Relaxed structures from a DFT study of Mg on Si's site next to N on O's site in SiO2 (P3221)

They can include metastable forms, forms that only their symmetry keeps from distorting, and reference structures, such as a clean host or a free molecule. Many lattices were held, and may come from another functional. Learned potentials proposed many of the starting structures, and made any amorphous part.

A supercell with the defect (1 Mg, 1 N, 95 O and 47 Si atoms, charge +1, net moment 2 μB), relaxed in HSE06:
144
Lattice="-12.2981 4.2602 0 -2.4596 -12.7805 0 7.3788 4.2602 10.8321" pbc="T T T"
Si -8.455 -6.353 0.036
Si -10.949 -1.935 0.038
Si -8.559 2.255 0.099
O -4.57 -10.502 0.532
O -6.95 -6.105 0.546
O -11.706 -6.03 0.549
O -2.179 -5.918 0.538
O -4.638 -1.738 0.62
O -12.004 2.415 0.615
O -2.072 -11.613 0.678
O -7.101 2.515 0.715
O -9.557 -1.71 0.757
O -12.108 -2.555 1.026
O -7.087 -2.516 1.134
O -4.529 -6.761 1.171
O -2.188 -2.522 1.159
O -9.556 1.651 1.21
O -4.611 1.781 1.207
O -9.329 -6.808 1.307
Si -3.514 -10.988 1.612
Si -1.241 -6.401 1.743
Si -10.868 -6.535 1.779
Si -6.008 -6.54 1.777
Si -3.644 -2.231 1.788
Si -11.01 1.992 1.824
Si -8.498 -2.268 1.858
Si -6.064 2.033 1.862
O -11.451 -7.896 2.436
O -6.503 -7.918 2.447
O -1.682 -7.786 2.401
O -1.479 0.493 2.444
O -9.023 -3.655 2.467
O -4.175 -3.574 2.482
O -6.572 0.657 2.52
O -3.134 -9.828 2.632
O 0.743 -3.58 2.562
O -6.024 -5.382 2.902
O -1.113 -5.308 2.889
O -3.534 -1.065 2.899
O 1.371 -1.068 2.885
O -10.861 -5.438 2.992
O -8.413 -1.154 3.007
O -5.973 3.17 2.998
Si -2.536 -8.585 3.501
Si -7.469 -8.478 3.615
Si -9.967 -4.274 3.629
Si -5.077 -4.289 3.606
Si -2.543 -0.012 3.593
Si -9.954 4.283 3.566
Si -0.214 -4.23 3.678
Si -7.504 0.001 3.661
O -3.384 1.245 4.137
O -3.606 -7.608 4.241
O -10.925 -3.109 4.201
O 1.373 1.124 4.235
O -8.349 -7.296 4.254
O -8.466 1.107 4.314
O -5.998 -3.209 4.368
O -1.206 -3.175 4.373
O -4.09 -5.029 4.646
O -1.585 -9.151 4.664
O -9.059 3.632 4.729
O 0.697 -4.916 4.806
O -9.056 -4.836 4.837
O -6.566 -0.659 4.791
O -4.096 3.671 4.789
O -1.792 -0.686 4.851
Si -3.63 -6.399 5.348
Si 1.282 -6.293 5.399
Si -8.504 -6.222 5.44
Si -8.563 2.275 5.424
Si -3.593 2.263 5.377
Si 1.346 2.262 5.374
Si -1.296 -2.062 5.539
Si -6.12 -2.042 5.475
O -2.158 -6.175 5.966
O -9.57 -1.761 6.04
O 2.802 2.468 6.017
O -7.083 -5.914 6.141
O -2.182 2.499 6.112
O -7.113 2.559 6.063
O -4.684 -1.791 6.153
O 0.158 -1.791 6.161
O -4.66 1.675 6.435
O 0.306 -6.842 6.56
O -4.629 -6.69 6.593
O -7.139 -2.489 6.638
O 2.687 -2.438 6.557
O 0.313 1.868 6.553
O -7.049 5.966 6.558
O -2.307 -2.571 6.718
Si -6.08 1.974 7.149
Si -1.153 -6.562 7.173
Si 3.786 1.946 7.184
Si -1.119 2.089 7.244
Si -6.067 -6.429 7.271
Si -8.602 -2.202 7.251
Si 1.258 -2.233 7.259
Si -3.733 -2.175 7.376
O -6.654 0.628 7.8
O 3.234 0.583 7.84
O -1.657 -7.902 7.901
O 3.199 -7.84 7.929
O 0.812 -3.628 7.918
O -4.103 4.964 7.908
O -1.556 0.72 7.976
O -1.095 -5.385 8.276
O -4.461 -3.283 8.317
O -5.873 3.065 8.327
O 3.857 3.057 8.346
O 3.732 -5.31 8.369
O 1.313 -1.089 8.394
O -3.54 -0.936 8.379
O -1.115 3.215 8.4
O -6.041 -5.317 8.479
Si 2.279 -8.574 9.023
Si -0.143 -4.311 9.013
Si -7.62 0.1 9.014
Si 2.257 0.056 9.014
Si -5.043 4.255 8.999
Si -2.461 0.015 9.077
Si -0.164 4.334 9.062
Si -5.239 -4.227 9.328
O 3.723 -2.927 9.507
O 1.341 1.256 9.587
O 1.26 -7.537 9.713
O -1.105 -3.227 9.719
O -6.041 5.313 9.681
O -1.083 5.52 9.665
O -3.496 1.038 9.857
O 0.801 -4.993 10.136
O -1.584 -0.708 10.197
O 3.134 -0.509 10.249
O -6.758 -0.414 10.226
O -4.072 3.65 10.155
O 5.716 3.58 10.159
N -6.575 -3.269 10.345
O 0.712 3.707 10.262
O -4.281 -4.853 10.426
Si 1.277 -6.366 10.811
Si 3.717 -1.922 10.763
Mg -5.022 -0.177 10.787
Si 6.199 2.191 10.823
Si 1.28 2.302 10.814
